Relaxed point defects in InSe (P63/mmc)

Each is one defect in a periodic cell, named by the atoms that it adds and removes. Nearby atoms may have rearranged, and its site needn't be the most stable one. Unless it was free, the lattice is the bulk crystal's, which may come from another functional.

Cd in place of one In atom (CdIn27Se28, charge +1), relaxed in r2SCAN+rVV10:
56
Lattice="-8.0333 6.957 0 -10.0416 -3.4785 0 -2.0083 3.4785 16.9321" pbc="T T T"
Cd -10.058 -1.119 1.406
Se -2.237 1.049 1.429
Se -10.084 1.449 1.416
Se -15.876 4.53 1.422
Se -14.089 1.16 1.547
Se -6.08 1.216 1.564
Se -12.084 4.667 1.625
Se -8.033 4.668 1.564
In -6.074 -1.102 2.809
In -16.082 2.346 2.817
In -12.099 2.315 2.815
In -8.075 2.341 2.82
In -4.027 2.341 2.808
In -10.032 5.817 2.815
In -12.122 2.319 5.581
In -8.021 2.328 5.591
In -4.024 2.379 5.585
In -10.01 5.778 5.579
In -6.064 5.786 5.592
In -14.07 5.879 5.578
Se -12.075 4.664 6.819
Se -14.091 1.176 6.903
Se -6.035 1.207 6.885
Se -8.043 4.642 6.9
Se -2.199 1.059 7.001
Se -10.072 1.41 7.02
Se -15.884 4.541 7.019
In -10.043 -1.135 7.299
Se -12.061 2.302 10.027
Se -8.004 2.306 10.014
Se -4.021 2.311 10.014
Se -10.016 5.749 9.998
Se -5.992 5.748 10.008
Se -14.017 5.805 10
Se -18.058 5.791 10.094
In -6.02 1.146 11.31
In -10.03 1.25 11.309
In -15.959 4.57 11.271
In -12.037 4.626 11.287
In -8.007 4.626 11.297
In -4.004 4.605 11.323
In -10.114 8.041 11.279
In -16.046 4.607 14.049
In -9.976 1.122 14.095
In -8.015 4.617 14.068
In -4.043 4.582 14.1
In -12.039 4.669 14.072
In -14.038 8.092 14.087
In -10.025 8.088 14.059
Se -12.027 2.304 15.297
Se -18.051 5.751 15.312
Se -14.061 5.771 15.342
Se -10.008 5.779 15.336
Se -6.018 5.79 15.343
Se -7.994 2.312 15.354
Se -12.016 9.225 15.356

Cd in place of one In atom (CdIn63Se64, charge -1), relaxed in r2SCAN+rVV10:
128
Lattice="16.0666 0 0 8.0333 13.9141 0 0 0 16.9321" pbc="T T T"
Se 2.038 1.138 1.495
Se 14.009 1.138 1.493
Se 16.057 4.687 1.494
Se 6.024 1.166 1.576
Se 10.024 1.165 1.575
Se 4 4.639 1.582
Se 8.025 4.641 1.574
Se 12.047 4.634 1.584
Se 6.018 8.121 1.571
Se 10.034 8.12 1.573
Se 14.042 8.122 1.576
Se 18.073 8.125 1.577
Se 8.025 11.605 1.581
Se 12.042 11.588 1.579
Se 16.056 11.595 1.573
Se 20.073 11.588 1.579
In 3.961 2.293 2.82
In 8.025 2.319 2.845
In 12.088 2.288 2.824
Cd 16.057 2.324 2.776
In 6.007 5.798 2.837
In 10.044 5.797 2.839
In 14.099 5.773 2.825
In 18.015 5.778 2.824
In 8.026 9.292 2.838
In 12.046 9.279 2.846
In 16.056 9.272 2.838
In 20.074 9.279 2.845
In 10.036 12.814 2.826
In 14.046 12.76 2.837
In 18.069 12.76 2.836
In 22.082 12.814 2.822
In 16.059 2.319 5.507
In 3.978 2.305 5.612
In 8.026 2.319 5.628
In 12.075 2.302 5.616
In 6.013 5.799 5.622
In 10.043 5.797 5.623
In 14.081 5.779 5.617
In 18.038 5.782 5.616
In 8.028 9.287 5.623
In 12.045 9.276 5.629
In 16.059 9.273 5.627
In 20.078 9.276 5.628
In 10.033 12.792 5.618
In 14.049 12.76 5.626
In 18.07 12.758 5.625
In 22.088 12.79 5.614
Se 1.993 1.168 6.922
Se 6.011 1.166 6.892
Se 10.038 1.163 6.893
Se 14.058 1.163 6.922
Se 4.005 4.637 6.88
Se 8.026 4.644 6.894
Se 12.047 4.634 6.884
Se 16.06 4.63 6.922
Se 6.023 8.118 6.898
Se 10.031 8.116 6.897
Se 14.05 8.11 6.895
Se 18.068 8.113 6.893
Se 8.026 11.604 6.885
Se 12.037 11.599 6.892
Se 16.058 11.596 6.896
Se 20.081 11.598 6.89
Se 4.016 2.318 10.035
Se 8.033 2.32 10.031
Se 12.051 2.318 10.035
Se 16.066 2.318 10.035
Se 6.026 5.798 10.03
Se 10.04 5.798 10.03
Se 14.059 5.796 10.032
Se 18.074 5.796 10.032
Se 8.033 9.274 10.033
Se 12.049 9.275 10.032
Se 16.066 9.275 10.035
Se 20.084 9.276 10.031
Se 10.042 12.755 10.031
Se 14.058 12.754 10.033
Se 18.075 12.753 10.032
Se 22.091 12.754 10.032
In 2.005 1.158 11.309
In 6.024 1.159 11.304
In 10.04 1.159 11.304
In 14.059 1.158 11.309
In 4.016 4.639 11.303
In 8.032 4.638 11.304
In 12.048 4.639 11.302
In 16.065 4.636 11.308
In 6.023 8.115 11.304
In 10.041 8.115 11.304
In 14.055 8.113 11.304
In 18.076 8.113 11.304
In 8.033 11.596 11.303
In 12.047 11.595 11.304
In 16.066 11.595 11.305
In 20.084 11.595 11.304
In 2.004 1.158 14.099
In 6.025 1.159 14.091
In 10.04 1.158 14.091
In 14.061 1.158 14.099
In 4.016 4.639 14.089
In 8.033 4.637 14.092
In 12.048 4.639 14.088
In 16.065 4.634 14.099
In 6.023 8.115 14.092
In 10.042 8.115 14.092
In 14.055 8.114 14.092
In 18.076 8.114 14.092
In 8.033 11.595 14.088
In 12.048 11.594 14.091
In 16.066 11.595 14.092
In 20.084 11.594 14.092
Se 4.019 2.322 15.359
Se 8.033 2.32 15.364
Se 12.047 2.322 15.358
Se 16.066 2.319 15.373
Se 6.025 5.798 15.364
Se 10.041 5.797 15.364
Se 14.054 5.798 15.362
Se 18.078 5.798 15.362
Se 8.033 9.276 15.361
Se 12.049 9.276 15.365
Se 16.066 9.275 15.361
Se 20.084 9.276 15.364
Se 22.093 12.75 15.363
Se 10.04 12.75 15.363
Se 14.057 12.755 15.364
Se 18.075 12.754 15.364

Cd in place of one In atom (CdIn63Se64, atomic moments summing to 0.6 μB), relaxed in r2SCAN+rVV10:
128
Lattice="16.0666 0 0 8.0333 13.9141 0 0 0 16.9321" pbc="T T T"
Se 2.045 1.137 1.576
Se 13.992 1.134 1.576
Se 6.024 1.17 1.564
Se 10.01 1.167 1.56
Se 4.002 4.647 1.577
Se 8.02 4.645 1.574
Se 12.038 4.642 1.578
Se 16.054 4.709 1.582
Se 6.015 8.124 1.574
Se 10.03 8.124 1.575
Se 14.036 8.137 1.563
Se 18.071 8.136 1.568
Se 8.022 11.601 1.577
Se 12.042 11.59 1.566
Se 16.053 11.602 1.569
Se 20.064 11.585 1.566
Cd 16.051 2.328 2.739
In 4.006 2.319 2.832
In 8.02 2.325 2.844
In 12.029 2.311 2.832
In 6.011 5.806 2.843
In 10.033 5.804 2.843
In 14.05 5.817 2.835
In 18.058 5.817 2.84
In 8.023 9.286 2.845
In 12.04 9.286 2.845
In 16.052 9.281 2.832
In 20.072 9.282 2.846
In 10.04 12.765 2.836
In 14.043 12.766 2.831
In 18.065 12.765 2.83
In 22.069 12.759 2.833
In 4.025 2.332 5.619
In 8.022 2.323 5.63
In 12.017 2.324 5.619
In 16.053 2.327 5.553
In 6.017 5.809 5.631
In 10.028 5.805 5.63
In 14.036 5.819 5.623
In 18.077 5.821 5.628
In 8.023 9.278 5.633
In 12.04 9.283 5.632
In 16.053 9.282 5.622
In 20.073 9.281 5.633
In 10.041 12.746 5.624
In 22.074 12.74 5.62
In 14.045 12.765 5.621
In 18.065 12.762 5.621
Se 1.995 1.171 6.86
Se 6.016 1.163 6.908
Se 10.024 1.159 6.909
Se 14.047 1.163 6.861
Se 4.008 4.646 6.903
Se 8.021 4.643 6.905
Se 12.036 4.642 6.899
Se 16.055 4.642 6.865
Se 6.014 8.124 6.91
Se 10.032 8.122 6.907
Se 14.047 8.128 6.909
Se 18.059 8.132 6.91
Se 8.024 11.6 6.901
Se 12.047 11.6 6.91
Se 16.053 11.603 6.892
Se 20.064 11.598 6.907
Se 4.011 2.316 10.034
Se 8.032 2.32 10.035
Se 12.055 2.317 10.035
Se 16.066 2.319 10.03
Se 6.024 5.797 10.033
Se 10.041 5.798 10.032
Se 14.062 5.795 10.032
Se 18.069 5.795 10.033
Se 8.033 9.277 10.035
Se 12.049 9.277 10.034
Se 16.066 9.277 10.036
Se 20.083 9.276 10.034
Se 10.042 12.76 10.03
Se 14.058 12.754 10.033
Se 18.074 12.754 10.034
Se 22.091 12.761 10.031
In 2.003 1.159 11.309
In 6.024 1.157 11.305
In 10.04 1.158 11.304
In 14.061 1.16 11.309
In 4.014 4.638 11.302
In 8.033 4.639 11.306
In 12.05 4.639 11.302
In 16.064 4.634 11.309
In 6.023 8.116 11.306
In 10.042 8.115 11.306
In 14.056 8.116 11.305
In 18.074 8.116 11.305
In 8.033 11.598 11.301
In 12.049 11.595 11.305
In 16.065 11.596 11.307
In 20.083 11.595 11.304
In 2.004 1.158 14.099
In 6.024 1.158 14.094
In 10.041 1.159 14.094
In 14.061 1.158 14.1
In 4.015 4.639 14.093
In 8.033 4.639 14.093
In 12.05 4.64 14.093
In 16.065 4.635 14.1
In 6.024 8.115 14.092
In 10.042 8.115 14.093
In 14.055 8.115 14.094
In 18.075 8.114 14.094
In 8.033 11.595 14.092
In 12.047 11.594 14.094
In 16.065 11.596 14.094
In 20.084 11.595 14.094
Se 4.015 2.321 15.363
Se 8.033 2.32 15.362
Se 12.051 2.321 15.363
Se 16.067 2.319 15.375
Se 6.024 5.797 15.364
Se 10.042 5.797 15.365
Se 14.057 5.796 15.368
Se 18.075 5.796 15.366
Se 8.033 9.277 15.361
Se 12.049 9.276 15.366
Se 16.066 9.276 15.361
Se 20.083 9.276 15.363
Se 10.04 12.754 15.367
Se 14.057 12.755 15.364
Se 18.076 12.755 15.363
Se 22.093 12.753 15.366

As in place of one Se atom (AsIn28Se27, charge +1), relaxed in r2SCAN+rVV10:
56
Lattice="-8.0333 6.957 0 -10.0416 -3.4785 0 -2.0083 3.4785 16.9321" pbc="T T T"
Se -8.033 -2.298 1.595
Se -14.063 1.182 1.626
Se -10.045 1.192 1.59
Se -6.028 1.185 1.611
Se -2.02 1.183 1.596
Se -12.054 4.663 1.617
Se -8.037 4.662 1.622
In -10.042 -1.133 2.848
In -6.03 -1.137 2.884
In -12.04 2.34 2.884
In -8.034 2.337 2.886
In -4.013 2.336 2.891
In -16.066 2.352 2.888
In -10.04 5.829 2.887
In -10.059 -1.136 5.634
In -16.081 2.34 5.679
In -12.047 2.335 5.675
In -8.032 2.326 5.675
In -4.018 2.336 5.68
In -14.063 5.813 5.674
In -10.043 5.814 5.676
Se -14.068 1.185 6.939
Se -6.03 1.171 6.946
Se -16.106 4.673 6.943
Se -12.06 4.653 6.942
Se -8.044 4.652 6.945
Se -10.048 1.158 6.951
Se -1.999 1.185 6.952
Se -12.08 2.342 10.007
Se -4.038 2.286 9.959
Se -7.998 2.362 9.972
Se -10.043 5.727 9.962
Se -5.977 5.735 9.991
Se -14.001 5.8 9.963
As -18.06 5.778 10.125
In -10.027 1.191 11.145
In -6.039 1.147 11.242
In -16.006 4.604 11.155
In -10.069 8.061 11.163
In -12.047 4.647 11.283
In -3.993 4.571 11.26
In -8.026 4.657 11.26
In -10.035 1.172 13.987
In -16.028 4.597 13.996
In -8.04 4.628 14.035
In -4.024 4.578 14.038
In -14.059 8.091 14.016
In -10.091 8.055 13.991
In -12.054 4.635 14.052
Se -18.077 5.768 15.152
Se -12.045 2.285 15.267
Se -8.027 2.297 15.284
Se -14.068 5.781 15.309
Se -10.036 5.78 15.325
Se -6.01 5.779 15.288
Se -12.049 9.224 15.314

As in place of one Se atom (AsIn64Se63, charge -1), relaxed in r2SCAN+rVV10:
128
Lattice="16.0666 0 0 8.0333 13.9141 0 0 0 16.9321" pbc="T T T"
Se 2.004 1.16 1.569
Se 6.022 1.16 1.568
Se 10.039 1.159 1.567
Se 14.059 1.161 1.57
Se 4.014 4.637 1.565
Se 8.031 4.637 1.573
Se 12.048 4.637 1.564
Se 16.064 4.633 1.572
Se 6.023 8.116 1.57
Se 10.039 8.115 1.57
Se 14.057 8.115 1.568
Se 18.072 8.115 1.569
Se 8.032 11.593 1.564
Se 12.047 11.594 1.571
Se 16.064 11.594 1.571
Se 20.081 11.594 1.57
In 4.014 2.319 2.842
In 8.033 2.316 2.843
In 12.05 2.32 2.841
In 6.021 5.796 2.843
In 10.044 5.796 2.843
In 14.056 5.796 2.843
In 18.075 5.795 2.843
In 8.033 9.278 2.843
In 12.05 9.274 2.843
In 16.066 9.274 2.843
In 20.082 9.274 2.842
In 10.038 12.756 2.842
In 14.057 12.756 2.843
In 18.074 12.755 2.842
In 22.094 12.755 2.841
In 16.067 2.317 2.853
In 4.017 2.315 5.626
In 8.033 2.314 5.627
In 12.049 2.314 5.626
In 16.066 2.315 5.642
In 6.019 5.794 5.627
In 10.046 5.794 5.627
In 14.057 5.799 5.627
In 18.075 5.798 5.627
In 8.033 9.278 5.627
In 12.052 9.274 5.627
In 16.066 9.272 5.627
In 20.08 9.273 5.627
In 10.042 12.753 5.626
In 14.057 12.754 5.627
In 18.075 12.753 5.626
In 22.09 12.753 5.624
Se 2.014 1.153 6.9
Se 6.024 1.157 6.901
Se 10.039 1.156 6.9
Se 14.048 1.151 6.9
Se 4.012 4.634 6.9
Se 8.031 4.636 6.895
Se 12.05 4.633 6.9
Se 16.064 4.644 6.897
Se 6.023 8.115 6.897
Se 10.04 8.115 6.897
Se 14.057 8.117 6.902
Se 18.072 8.116 6.902
Se 8.031 11.595 6.9
Se 12.049 11.592 6.899
Se 16.065 11.593 6.897
Se 20.08 11.592 6.898
As 16.075 2.317 9.812
Se 4.053 2.32 10.045
Se 8.045 2.311 10.047
Se 12.039 2.315 10.047
Se 6.034 5.799 10.047
Se 10.052 5.794 10.043
Se 14.064 5.818 10.045
Se 18.091 5.82 10.045
Se 8.046 9.276 10.048
Se 10.064 12.742 10.047
Se 22.087 12.736 10.045
Se 14.068 12.756 10.048
Se 18.086 12.752 10.049
Se 12.068 9.283 10.052
Se 16.073 9.277 10.052
Se 20.082 9.279 10.05
In 1.9 1.236 11.222
In 14.187 1.226 11.223
In 16.075 4.497 11.223
In 6.027 1.163 11.322
In 10.059 1.16 11.32
In 4.01 4.635 11.306
In 8.042 4.634 11.311
In 12.073 4.632 11.302
In 6.029 8.121 11.311
In 10.057 8.115 11.311
In 14.067 8.106 11.324
In 18.077 8.106 11.325
In 8.042 11.611 11.305
In 12.05 11.606 11.322
In 16.073 11.598 11.319
In 20.099 11.599 11.323
In 2.018 1.16 14.013
In 14.066 1.154 14.015
In 16.073 4.636 14.015
In 6.03 1.161 14.105
In 10.053 1.16 14.103
In 4.024 4.639 14.093
In 8.041 4.637 14.097
In 12.057 4.632 14.089
In 6.031 8.115 14.098
In 10.05 8.114 14.097
In 14.064 8.113 14.106
In 18.081 8.112 14.107
In 8.042 11.597 14.092
In 12.055 11.597 14.104
In 16.073 11.596 14.107
In 20.093 11.595 14.106
Se 16.076 2.316 15.331
Se 4.019 2.319 15.363
Se 8.044 2.323 15.38
Se 12.069 2.313 15.363
Se 6.038 5.799 15.377
Se 10.05 5.797 15.375
Se 14.07 5.789 15.36
Se 18.077 5.789 15.363
Se 8.043 9.272 15.374
Se 12.053 9.274 15.381
Se 16.074 9.278 15.383
Se 20.096 9.272 15.382
Se 10.049 12.765 15.362
Se 14.068 12.755 15.384
Se 18.082 12.755 15.382
Se 22.102 12.76 15.364

As in place of one Se atom (AsIn64Se63, atomic moments summing to 0.6 μB), relaxed in r2SCAN+rVV10:
128
Lattice="16.0666 0 0 8.0333 13.9141 0 0 0 16.9321" pbc="T T T"
Se 2.004 1.16 1.561
Se 6.019 1.162 1.568
Se 10.042 1.162 1.568
Se 14.057 1.16 1.561
Se 4.011 4.636 1.57
Se 8.031 4.638 1.569
Se 12.05 4.636 1.569
Se 16.064 4.636 1.563
Se 6.024 8.116 1.567
Se 10.039 8.116 1.566
Se 14.056 8.112 1.57
Se 18.073 8.111 1.571
Se 8.031 11.596 1.567
Se 12.044 11.596 1.57
Se 16.065 11.595 1.566
Se 20.085 11.596 1.57
In 4.011 2.318 2.842
In 8.033 2.319 2.84
In 12.052 2.318 2.842
In 16.065 2.318 2.833
In 6.023 5.799 2.841
In 10.042 5.799 2.841
In 14.059 5.795 2.844
In 18.071 5.794 2.844
In 8.033 9.275 2.841
In 12.048 9.274 2.841
In 16.066 9.276 2.84
In 20.084 9.275 2.841
In 10.039 12.758 2.841
In 14.059 12.755 2.839
In 18.074 12.756 2.839
In 22.093 12.758 2.841
In 4.012 2.316 5.635
In 8.032 2.316 5.628
In 12.051 2.317 5.634
In 16.066 2.317 5.622
In 6.023 5.798 5.629
In 10.042 5.798 5.629
In 14.057 5.797 5.636
In 18.072 5.795 5.636
In 8.033 9.274 5.629
In 12.051 9.273 5.629
In 16.065 9.276 5.628
In 20.081 9.273 5.629
In 10.041 12.755 5.634
In 14.06 12.753 5.626
In 18.072 12.753 5.626
In 22.092 12.754 5.633
Se 1.996 1.162 6.911
Se 6.022 1.156 6.899
Se 10.039 1.156 6.899
Se 14.064 1.162 6.907
Se 4.013 4.636 6.902
Se 8.031 4.637 6.896
Se 12.048 4.636 6.903
Se 16.062 4.626 6.911
Se 6.023 8.116 6.9
Se 10.041 8.116 6.901
Se 14.058 8.117 6.903
Se 18.07 8.116 6.901
Se 8.032 11.593 6.902
Se 12.051 11.594 6.898
Se 16.065 11.593 6.9
Se 20.079 11.594 6.897
Se 4.086 2.316 10.018
Se 8.059 2.313 10.013
Se 12.033 2.31 10.017
As 16.096 2.312 9.999
Se 6.048 5.798 10.022
Se 10.063 5.789 10.018
Se 14.068 5.831 10.016
Se 18.11 5.837 10.015
Se 8.061 9.267 10.021
Se 12.076 9.274 10.022
Se 16.083 9.276 10.027
Se 20.099 9.271 10.016
Se 10.092 12.719 10.019
Se 14.086 12.75 10.024
Se 18.096 12.743 10.022
Se 22.097 12.712 10.014
In 2.02 1.169 11.206
In 14.104 1.163 11.197
In 16.089 4.608 11.2
In 10.047 1.145 11.295
In 6.066 1.151 11.299
In 4.03 4.639 11.278
In 8.053 4.63 11.287
In 12.076 4.631 11.276
In 6.041 8.119 11.288
In 10.069 8.107 11.288
In 14.075 8.126 11.306
In 18.093 8.131 11.303
In 8.06 11.591 11.279
In 12.087 11.582 11.303
In 16.087 11.593 11.3
In 20.096 11.579 11.297
In 2.063 1.14 14.023
In 14.048 1.134 14.014
In 16.087 4.67 14.017
In 6.052 1.154 14.084
In 10.051 1.154 14.08
In 4.045 4.642 14.067
In 8.05 4.634 14.076
In 12.051 4.632 14.065
In 6.04 8.113 14.076
In 10.059 8.111 14.077
In 14.071 8.125 14.089
In 18.094 8.123 14.087
In 8.053 11.577 14.067
In 12.078 11.583 14.088
In 16.083 11.592 14.09
In 20.096 11.584 14.081
Se 16.087 2.314 15.237
Se 4.041 2.323 15.34
Se 12.072 2.313 15.335
Se 14.069 5.789 15.327
Se 18.099 5.793 15.337
Se 10.06 12.748 15.335
Se 22.115 12.746 15.334
Se 8.054 2.322 15.362
Se 6.048 5.797 15.355
Se 10.056 5.794 15.354
Se 8.052 9.266 15.354
Se 12.059 9.269 15.369
Se 16.085 9.274 15.366
Se 20.109 9.271 15.365
Se 14.079 12.754 15.366
Se 18.095 12.752 15.359

Ag in place of one In atom (AgIn27Se28, charge -2), loosely relaxed in r2SCAN+rVV10:
56
Lattice="-8.0333 6.9571 0 -10.0416 -3.4785 0 -2.0083 3.4785 16.9305" pbc="T T T"
Se -8.027 -2.34 1.498
Se -2.06 1.138 1.479
Se -10.054 1.213 1.482
Se -14.058 1.141 1.632
Se -6.066 1.176 1.624
Se -12.064 4.636 1.63
Se -8.026 4.656 1.639
Ag -10.072 -1.136 2.733
In -6.115 -1.196 2.813
In -11.98 2.27 2.832
In -8.127 2.282 2.838
In -3.949 2.263 2.831
In -16.056 2.412 2.835
In -10.047 5.889 2.819
In -10.056 -1.16 5.383
In -11.994 2.286 5.624
In -8.095 2.293 5.626
In -3.976 2.276 5.62
In -16.058 2.37 5.621
In -14.114 5.763 5.608
In -10.05 5.858 5.611
Se -14.058 1.148 6.866
Se -6.044 1.156 6.866
Se -16.091 4.645 6.941
Se -12.061 4.639 6.864
Se -8.041 4.647 6.864
Se -10.047 1.141 6.963
Se -2.008 1.161 6.958
Se -8.027 2.319 10.045
Se -4.016 2.329 10.046
Se -18.07 5.806 10.043
Se -14.044 5.8 10.047
Se -10.04 5.79 10.042
Se -6.016 5.795 10.04
Se -12.052 2.324 10.057
In -10.041 1.164 11.318
In -6.023 1.162 11.319
In -16.064 4.641 11.304
In -12.047 4.643 11.332
In -8.031 4.64 11.313
In -4.021 4.641 11.331
In -10.042 8.116 11.301
In -10.029 1.159 14.11
In -16.063 4.635 14.091
In -12.043 4.638 14.122
In -8.02 4.639 14.099
In -4.008 4.633 14.12
In -14.049 8.112 14.106
In -10.032 8.109 14.088
Se -12.032 2.314 15.377
Se -8.015 2.321 15.371
Se -18.066 5.788 15.363
Se -14.058 5.793 15.373
Se -10.02 5.798 15.37
Se -6.015 5.802 15.373
Se -12.031 9.261 15.369

Ag in place of one In atom (AgIn27Se28), relaxed in r2SCAN+rVV10:
56
Lattice="-8.0333 6.9571 0 -10.0416 -3.4785 0 -2.0083 3.4785 16.9305" pbc="T T T"
Se -14.057 1.13 1.525
Se -6.082 1.188 1.508
Se -12.075 4.655 1.488
Se -8.019 4.671 1.53
Se -2.065 1.106 1.778
Se -10.076 1.249 1.791
Se -16.015 4.615 1.763
Ag -10.049 -1.131 2.617
In -5.965 -1.1 2.811
In -16.038 2.264 2.835
In -4.093 2.32 2.818
In -12.15 2.395 2.826
In -7.997 2.388 2.842
In -10.063 5.698 2.823
In -10.055 -1.158 5.364
In -12.16 2.393 5.601
In -7.956 2.372 5.616
In -4.105 2.362 5.59
In -10.055 5.672 5.599
In -6.032 5.715 5.609
In -13.969 5.867 5.582
Se -1.986 1.164 6.649
Se -10.068 1.125 6.653
Se -16.103 4.685 6.656
Se -14.075 1.156 6.949
Se -6.024 1.162 6.961
Se -8.043 4.644 6.966
Se -12.076 4.652 6.972
Se -12.024 2.306 10.025
Se -8.034 2.311 10.036
Se -3.998 2.31 10.037
Se -18.064 5.795 10.021
Se -14.057 5.79 10.036
Se -10.034 5.807 10.028
Se -6.01 5.801 10.03
In -10.035 1.145 11.32
In -14.045 1.159 11.3
In -6.022 1.156 11.304
In -16.069 4.638 11.313
In -12.042 4.631 11.294
In -8.03 4.641 11.295
In -10.025 8.12 11.317
In -10.042 1.156 14.106
In -16.057 4.631 14.097
In -12.039 4.62 14.083
In -8.028 4.633 14.082
In -4 4.637 14.09
In -14.048 8.11 14.091
In -10.032 8.112 14.101
Se -12.041 2.316 15.384
Se -8.021 2.315 15.356
Se -18.059 5.791 15.369
Se -14.036 5.785 15.356
Se -10.032 5.784 15.358
Se -6.012 5.784 15.357
Se -12.038 9.275 15.36

Ag in place of one In atom (AgIn27Se28, charge -1, atomic moments summing to 0.6 μB), loosely relaxed in r2SCAN+rVV10:
56
Lattice="-8.0333 6.9571 0 -10.0416 -3.4785 0 -2.0083 3.4785 16.9305" pbc="T T T"
Se -7.998 -2.348 1.617
Se -14.061 1.137 1.569
Se -2.074 1.12 1.615
Se -10.069 1.247 1.624
Se -6.083 1.188 1.556
Se -12.072 4.65 1.551
Se -8.027 4.668 1.576
Ag -10.06 -1.13 2.632
In -6.042 -1.143 2.804
In -16.048 2.332 2.831
In -12.074 2.341 2.824
In -8.065 2.345 2.835
In -4.033 2.294 2.815
In -10.059 5.794 2.819
In -10.058 -1.155 5.353
In -12.083 2.347 5.606
In -8.029 2.344 5.614
In -4.049 2.323 5.595
In -14.045 5.814 5.587
In -10.061 5.766 5.602
In -6.024 5.785 5.61
Se -10.062 1.127 6.792
Se -1.991 1.175 6.787
Se -16.112 4.675 6.788
Se -14.068 1.154 6.905
Se -6.04 1.159 6.903
Se -12.074 4.649 6.921
Se -8.045 4.654 6.912
Se -12.029 2.311 10.031
Se -8.027 2.31 10.035
Se -4.001 2.312 10.036
Se -18.062 5.797 10.027
Se -14.048 5.793 10.034
Se -10.032 5.8 10.026
Se -6.008 5.797 10.029
In -14.046 1.158 11.305
In -10.034 1.15 11.317
In -6.019 1.156 11.308
In -16.062 4.637 11.306
In -12.039 4.634 11.302
In -8.027 4.638 11.296
In -10.027 8.116 11.31
In -10.032 1.155 14.11
In -16.054 4.63 14.097
In -12.036 4.627 14.096
In -8.02 4.633 14.088
In -4.001 4.633 14.1
In -14.044 8.109 14.1
In -10.028 8.108 14.1
Se -12.035 2.314 15.379
Se -8.014 2.317 15.365
Se -18.057 5.786 15.369
Se -14.04 5.786 15.365
Se -10.022 5.785 15.365
Se -6.01 5.788 15.365
Se -12.031 9.269 15.367

Ag in place of one In atom (AgIn27Se28, charge -4), loosely relaxed in r2SCAN+rVV10:
56
Lattice="-8.0333 6.9571 0 -10.0416 -3.4785 0 -2.0083 3.4785 16.9305" pbc="T T T"
Se -8.013 -2.259 1.5
Se -2.063 1.208 1.491
Se -10.055 1.282 1.513
Se -6.058 1.223 1.642
Se -8.042 4.753 1.64
Se -14.077 1.193 1.657
Se -12.067 4.725 1.662
Ag -10.068 -1.081 2.734
In -11.997 2.343 2.827
In -3.955 2.316 2.848
In -8.112 2.374 2.82
In -16.069 2.499 2.836
In -10.052 5.973 2.847
In -6.126 -1.128 2.856
In -10.047 -1.159 5.38
In -12.002 2.316 5.614
In -8.065 2.333 5.6
In -3.98 2.289 5.625
In -16.078 2.405 5.613
In -14.124 5.787 5.644
In -10.053 5.897 5.635
Se -14.079 1.177 6.838
Se -10.022 1.174 6.909
Se -6.044 1.189 6.882
Se -12.061 4.661 6.871
Se -8.042 4.673 6.866
Se -2.007 1.202 6.971
Se -16.101 4.665 6.964
Se -12.046 1.882 9.669
Se -10.041 5.629 10.009
Se -7.995 2.135 10.131
Se -4.019 2.098 10.123
Se -18.062 5.571 10.118
Se -13.964 5.603 10.102
Se -5.986 5.644 10.116
In -10.135 1.016 11.253
In -8.07 4.503 11.317
In -3.894 4.49 11.268
In -5.977 0.906 11.433
In -11.954 4.121 11.382
In -15.997 4.519 11.353
In -10.076 7.849 11.406
In -13.882 1.318 14.042
In -10.11 1.327 14.035
In -11.994 5.301 14.04
In -16.018 4.733 14.133
In -8.017 4.722 14.09
In -14.053 8.128 14.191
In -9.983 8.129 14.163
Se -8.059 2.41 15.333
Se -3.968 2.422 15.316
Se -11.997 2.624 15.28
Se -5.927 5.825 15.287
Se -18.036 5.95 15.331
Se -14.225 5.918 15.602
Se -9.755 5.931 15.592

Pd in place of one In atom (In27PdSe28, charge -1), loosely relaxed in r2SCAN+rVV10:
56
Lattice="-8.0333 6.9571 0 -10.0416 -3.4785 0 -2.0083 3.4785 16.9305" pbc="T T T"
Se -6.086 1.188 1.539
Se -12.075 4.639 1.515
Se -14.03 1.1 1.56
Se -8.01 4.655 1.557
Se -2.01 1.092 1.828
Se -16.044 4.584 1.751
Se -10.078 1.22 1.875
Pd -10.022 -1.119 2.502
In -6.01 -1.13 2.804
In -4.058 2.279 2.847
In -10.058 5.686 2.848
In -16.024 2.258 2.855
In -12.147 2.388 2.881
In -8.001 2.377 2.888
In -10.066 -1.122 5.061
In -4.088 2.357 5.618
In -10.059 5.706 5.624
In -6.044 5.746 5.63
In -14.005 5.848 5.58
In -12.147 2.384 5.652
In -7.978 2.361 5.659
Se -10.074 1.064 6.643
Se -1.918 1.212 6.609
Se -16.182 4.733 6.607
Se -6.017 1.147 6.975
Se -14.095 1.163 6.982
Se -8.051 4.649 6.993
Se -12.089 4.669 6.991
Se -12.023 2.311 10.044
Se -18.066 5.797 10.039
Se -10.036 5.81 10.049
Se -8.033 2.312 10.056
Se -3.998 2.312 10.058
Se -14.061 5.791 10.06
Se -6.014 5.807 10.052
In -10.037 1.145 11.337
In -14.046 1.164 11.313
In -6.021 1.158 11.325
In -16.075 4.642 11.337
In -12.042 4.634 11.314
In -8.032 4.643 11.313
In -10.025 8.123 11.337
In -10.042 1.156 14.125
In -16.056 4.633 14.121
In -12.039 4.622 14.104
In -8.026 4.636 14.103
In -3.997 4.64 14.106
In -14.046 8.112 14.113
In -10.029 8.113 14.123
Se -12.04 2.318 15.404
Se -8.021 2.317 15.374
Se -18.058 5.793 15.39
Se -14.034 5.787 15.376
Se -10.032 5.785 15.377
Se -6.008 5.784 15.375
Se -12.036 9.28 15.377
